Relaxed structures: F-43m SiC(100) on Pnnm RuP2(101)

4 cells of SiC(100) on 1 of RuP2(101), with [01-1] along [10-1]; the film is strained by −4.2% and −4.7% in the plane and +3.1% along its normal. The learned potential PET-MAD placed the film on the substrate, for up to three pairs of terminations. DFT then relaxed up to 6 Å on each side of the interface, with the rest of the substrate held and the rest of the film rigid, and the same atoms of each slab alone.

The interface (36 C, 36 P, 18 Ru and 36 Si atoms), relaxed in r2SCAN+rVV10:
126
Lattice="5.8654 0 0 0 5.8914 0 0 0 57.6" pbc="T T F"
P 4.821 3.719 7.142
P 1.887 5.123 7.137
Ru 2.664 3.01 7.546
Ru 5.599 5.83 7.545
P 3.401 0.756 7.652
P 0.467 2.193 7.654
P 3.39 3.682 9.546
P 0.46 5.158 9.546
Ru 4.109 0.007 9.971
Ru 1.174 2.941 9.972
P 1.914 0.751 10.345
P 4.843 2.196 10.346
P 1.951 3.69 12.043
P 4.884 5.147 12.043
Ru 2.672 0 12.45
Ru 5.605 2.946 12.45
P 0.46 0.744 12.858
P 3.392 2.201 12.858
P 0.528 3.69 14.557
P 3.461 5.147 14.557
Ru 1.249 0 14.965
Ru 4.182 2.946 14.965
P 4.902 0.744 15.372
P 1.97 2.201 15.372
P 4.971 3.69 17.071
P 2.038 5.147 17.071
Ru 5.692 0 17.479
Ru 2.759 2.946 17.479
P 3.479 0.744 17.887
P 0.547 2.201 17.887
P 3.548 3.69 19.585
P 0.615 5.147 19.585
Ru 4.269 0 19.993
Ru 1.336 2.946 19.993
P 2.057 0.744 20.401
P 4.989 2.201 20.401
P 2.125 3.69 22.099
P 5.058 5.147 22.099
Ru 2.846 0 22.507
Ru 5.779 2.946 22.507
P 0.634 0.744 22.915
P 3.566 2.201 22.915
P 0.689 3.693 24.605
P 3.615 5.142 24.627
Ru 4.344 2.937 25.041
Ru 1.411 5.882 24.991
P 5.052 0.733 25.436
P 2.152 2.185 25.395
P 2.163 5.123 27.132
P 5.109 3.721 27.219
Ru 0.013 0.039 27.484
Ru 2.913 2.944 27.578
P 0.799 2.252 27.755
P 3.59 0.55 28.174
Si 3.337 4.413 29.472
Si 0.371 0.711 29.625
C 1.243 1.221 31.13
C 5.379 1.232 31.133
C 2.474 4.223 31.104
C 4.185 4.216 31.104
Si 1.855 2.726 32.067
Si 4.782 2.725 32.075
Si 4.779 5.661 32.15
Si 1.862 5.657 32.151
C 3.316 2.653 33.224
C 0.388 2.79 33.224
C 0.387 5.592 33.268
C 3.32 5.728 33.28
Si 0.385 1.255 34.326
Si 3.317 4.18 34.334
Si 3.317 1.258 34.406
Si 0.386 4.18 34.407
C 1.834 1.249 35.488
C 4.8 1.249 35.488
C 1.866 4.188 35.491
C 4.768 4.188 35.49
Si 1.848 2.718 36.606
Si 4.781 2.718 36.606
Si 1.848 5.664 36.606
Si 4.781 5.664 36.606
C 0.382 2.718 37.729
C 3.314 2.718 37.729
C 0.382 5.664 37.729
C 3.314 5.664 37.729
Si 0.382 1.245 38.849
Si 3.314 1.245 38.849
Si 0.382 4.191 38.849
Si 3.314 4.191 38.849
C 1.848 1.245 39.972
C 4.78 1.245 39.972
C 1.848 4.191 39.972
C 4.78 4.191 39.972
Si 1.848 2.718 41.091
Si 4.781 2.718 41.091
Si 1.848 5.664 41.091
Si 4.781 5.664 41.091
C 0.382 2.718 42.215
C 3.314 2.718 42.215
C 0.382 5.664 42.215
C 3.314 5.664 42.215
Si 0.382 1.245 43.334
Si 3.314 1.245 43.334
Si 0.382 4.191 43.334
Si 3.314 4.191 43.334
C 1.847 1.231 44.452
C 4.781 1.263 44.454
C 1.848 4.209 44.454
C 4.78 4.177 44.452
Si 1.85 2.72 45.534
Si 4.782 5.665 45.534
Si 4.782 2.72 45.609
Si 1.849 5.666 45.609
C 0.452 2.719 46.699
C 3.248 2.718 46.698
C 0.315 5.664 46.698
C 3.384 5.665 46.699
Si 0.382 1.246 47.835
Si 3.316 1.247 47.836
Si 0.383 4.192 47.836
Si 3.315 4.191 47.835
C 1.849 0.606 48.821
C 4.782 1.885 48.825
C 4.782 3.552 48.821
C 1.85 4.831 48.825
Si 4.773 2.726 50.487
Si 1.84 5.671 50.487

The strained slab of F-43m SiC(100) alone (36 C and 36 Si atoms), relaxed in r2SCAN+rVV10:
72
Lattice="5.8654 0 0 0 5.8914 0 0 0 34.56" pbc="T T F"
Si 0.251 1.273 6.766
Si 3.183 4.219 6.766
C 1.068 1.268 8.436
C 5.299 1.268 8.435
C 2.367 4.214 8.435
C 4.001 4.214 8.435
Si 1.717 2.741 9.417
Si 4.65 2.741 9.416
Si 1.717 5.687 9.417
Si 4.65 5.687 9.417
C 3.184 2.669 10.555
C 0.251 2.814 10.555
C 0.251 5.614 10.555
C 3.184 5.76 10.555
Si 0.251 1.269 11.636
Si 3.183 4.215 11.637
Si 3.183 1.269 11.717
Si 0.251 4.214 11.717
C 1.701 1.268 12.797
C 4.667 1.268 12.797
C 1.734 4.214 12.797
C 4.633 4.214 12.797
Si 1.717 2.741 13.914
Si 4.65 2.741 13.914
Si 1.717 5.687 13.914
Si 4.65 5.687 13.914
C 0.251 2.741 15.038
C 3.184 2.741 15.038
C 0.251 5.687 15.038
C 3.184 5.687 15.038
Si 0.251 1.268 16.157
Si 3.184 1.268 16.157
Si 0.251 4.214 16.157
Si 3.184 4.214 16.157
C 1.717 1.269 17.281
C 4.65 1.269 17.281
C 1.717 4.214 17.281
C 4.65 4.214 17.281
Si 1.717 2.741 18.4
Si 4.65 2.741 18.4
Si 1.717 5.687 18.4
Si 4.65 5.687 18.4
C 0.251 2.741 19.523
C 3.184 2.741 19.523
C 0.251 5.687 19.523
C 3.184 5.687 19.523
Si 0.251 1.268 20.643
Si 3.184 1.268 20.643
Si 0.251 4.214 20.643
Si 3.184 4.214 20.643
C 1.717 1.254 21.761
C 4.65 1.286 21.762
C 1.718 4.232 21.762
C 4.649 4.2 21.761
Si 1.719 2.743 22.842
Si 4.652 5.689 22.842
Si 4.651 2.743 22.917
Si 1.718 5.689 22.917
C 0.321 2.742 24.008
C 3.117 2.741 24.007
C 0.184 5.687 24.007
C 3.254 5.688 24.008
Si 0.252 1.269 25.143
Si 3.185 1.27 25.145
Si 0.252 4.216 25.145
Si 3.184 4.215 25.143
C 1.718 0.63 26.129
C 4.652 1.908 26.134
C 4.651 3.575 26.129
C 1.719 4.854 26.134
Si 4.642 2.749 27.795
Si 1.71 5.695 27.795

The interface (36 C, 36 P, 18 Ru and 36 Si atoms), relaxed in r2SCAN+rVV10:
126
Lattice="5.8654 0 0 0 5.8914 0 0 0 56" pbc="T T F"
P 4.821 3.719 6.938
P 1.887 5.123 6.933
Ru 2.664 3.01 7.343
Ru 5.599 5.83 7.341
P 3.401 0.756 7.448
P 0.467 2.193 7.45
P 3.39 3.682 9.342
P 0.46 5.158 9.342
Ru 4.109 0.007 9.767
Ru 1.174 2.941 9.768
P 1.914 0.751 10.141
P 4.843 2.196 10.142
P 1.951 3.69 11.839
P 4.884 5.147 11.839
Ru 2.672 0 12.246
Ru 5.605 2.946 12.246
P 0.46 0.744 12.654
P 3.392 2.201 12.654
P 0.528 3.69 14.353
P 3.461 5.147 14.353
Ru 1.249 0 14.761
Ru 4.182 2.946 14.761
P 4.902 0.744 15.168
P 1.97 2.201 15.168
P 4.971 3.69 16.867
P 2.038 5.147 16.867
Ru 5.692 0 17.275
Ru 2.759 2.946 17.275
P 3.479 0.744 17.683
P 0.547 2.201 17.683
P 3.548 3.69 19.381
P 0.615 5.147 19.381
Ru 4.269 0 19.789
Ru 1.336 2.946 19.789
P 2.057 0.744 20.197
P 4.989 2.201 20.197
P 2.125 3.69 21.896
P 5.058 5.147 21.896
Ru 2.846 0 22.303
Ru 5.779 2.946 22.303
P 0.634 0.744 22.711
P 3.566 2.201 22.711
P 0.718 3.693 24.399
P 3.651 5.144 24.399
Ru 4.376 2.953 24.813
Ru 1.444 5.883 24.813
P 5.107 0.736 25.245
P 2.174 2.21 25.245
P 5.056 3.752 26.918
P 2.124 5.085 26.919
Ru 5.806 0.036 27.341
Ru 2.873 2.909 27.341
P 3.515 0.668 27.68
P 0.582 2.277 27.68
C 4.359 0.071 29.096
C 1.426 2.874 29.096
Si 4.278 4.33 30.121
Si 1.346 4.505 30.122
Si 1.42 1.344 30.211
Si 4.352 1.6 30.211
C 2.884 1.461 31.311
C 5.816 1.483 31.311
C 2.821 4.41 31.261
C 5.752 4.425 31.261
Si 2.841 2.948 32.404
Si 5.803 2.963 32.404
Si 2.87 5.872 32.404
Si 5.774 5.887 32.404
C 4.323 2.948 33.518
C 1.391 2.953 33.532
C 1.391 5.887 33.519
C 4.323 5.881 33.532
Si 1.395 1.471 34.641
Si 4.328 1.473 34.64
Si 1.397 4.422 34.647
Si 4.33 4.412 34.647
C 2.864 1.472 35.763
C 5.796 1.472 35.763
C 2.864 4.417 35.763
C 5.796 4.417 35.763
Si 2.864 2.944 36.882
Si 5.796 2.944 36.882
Si 2.864 5.89 36.882
Si 5.796 5.89 36.882
C 1.397 2.944 38.005
C 4.33 2.944 38.005
C 1.397 5.89 38.005
C 4.33 5.89 38.005
Si 1.397 1.471 39.125
Si 4.33 1.471 39.125
Si 1.397 4.417 39.125
Si 4.33 4.417 39.125
C 2.864 1.472 40.248
C 5.796 1.472 40.248
C 2.864 4.417 40.248
C 5.796 4.417 40.248
Si 2.864 2.944 41.367
Si 5.796 2.944 41.367
Si 2.864 5.89 41.367
Si 5.796 5.89 41.367
C 1.397 2.944 42.491
C 4.33 2.944 42.491
C 1.397 5.89 42.491
C 4.33 5.89 42.491
Si 1.392 1.471 43.612
Si 4.335 1.472 43.612
Si 1.403 4.417 43.612
Si 4.325 4.417 43.612
C 2.863 1.472 44.716
C 5.796 1.473 44.739
C 2.864 4.419 44.739
C 5.796 4.418 44.716
Si 2.864 0.015 45.857
Si 2.864 2.93 45.856
Si 5.796 2.961 45.857
Si 5.796 5.875 45.856
C 1.397 0 46.969
C 4.33 0 46.97
C 1.397 2.946 46.97
C 4.33 2.946 46.969
Si 1.331 1.472 48.12
Si 4.395 1.473 48.123
Si 1.462 4.419 48.123
Si 4.264 4.418 48.12
C 2.862 1.468 49.062
C 5.795 4.413 49.062

The strained slab of F-43m SiC(100) alone (36 C and 36 Si atoms), relaxed in r2SCAN+rVV10:
72
Lattice="5.8654 0 0 0 5.8914 0 0 0 33.6" pbc="T T F"
C 3.946 0.071 6.85
Si 2.173 0.157 6.972
Si 4.39 1.621 7.795
Si 4.317 4.329 7.771
Si 1.46 3.939 7.883
C 1.529 1.683 8.108
C 0.144 1.49 8.863
C 5.828 4.367 8.894
C 2.843 1.552 8.995
C 2.896 4.366 9.006
Si 0.026 5.875 9.989
Si 2.908 0.002 10.054
Si 5.839 2.932 10.078
Si 2.901 2.957 10.171
C 4.408 0.007 11.138
C 4.393 2.931 11.216
C 1.418 2.953 11.229
C 1.45 5.885 11.182
Si 1.442 1.465 12.311
Si 4.389 1.456 12.309
Si 1.443 4.427 12.318
Si 4.391 4.428 12.299
C 2.916 1.471 13.429
C 5.848 1.471 13.429
C 2.916 4.416 13.429
C 5.848 4.416 13.429
Si 2.916 2.943 14.548
Si 5.848 2.943 14.548
Si 2.916 5.889 14.548
Si 5.848 5.889 14.548
C 1.449 2.943 15.672
C 4.382 2.943 15.672
C 1.449 5.889 15.672
C 4.382 5.889 15.672
Si 1.45 1.47 16.791
Si 4.382 1.47 16.791
Si 1.45 4.416 16.791
Si 4.382 4.416 16.791
C 2.916 1.471 17.914
C 5.848 1.471 17.914
C 2.916 4.416 17.914
C 5.848 4.416 17.914
Si 2.916 2.943 19.034
Si 5.848 2.943 19.034
Si 2.916 5.889 19.034
Si 5.848 5.889 19.034
C 1.449 2.943 20.157
C 4.382 2.943 20.157
C 1.449 5.889 20.157
C 4.382 5.889 20.157
Si 1.444 1.47 21.278
Si 4.387 1.471 21.278
Si 1.455 4.416 21.278
Si 4.377 4.416 21.278
C 2.915 1.471 22.382
C 5.848 1.472 22.405
C 2.916 4.418 22.405
C 5.848 4.417 22.382
Si 2.916 0.014 23.523
Si 2.916 2.929 23.523
Si 5.848 2.96 23.523
Si 5.848 5.874 23.523
C 1.449 2.945 24.636
C 4.382 2.945 24.635
C 1.449 5.891 24.635
C 4.382 5.891 24.636
Si 1.383 1.471 25.786
Si 4.447 1.472 25.789
Si 1.515 4.418 25.789
Si 4.316 4.417 25.786
C 2.914 1.467 26.728
C 5.847 4.412 26.728
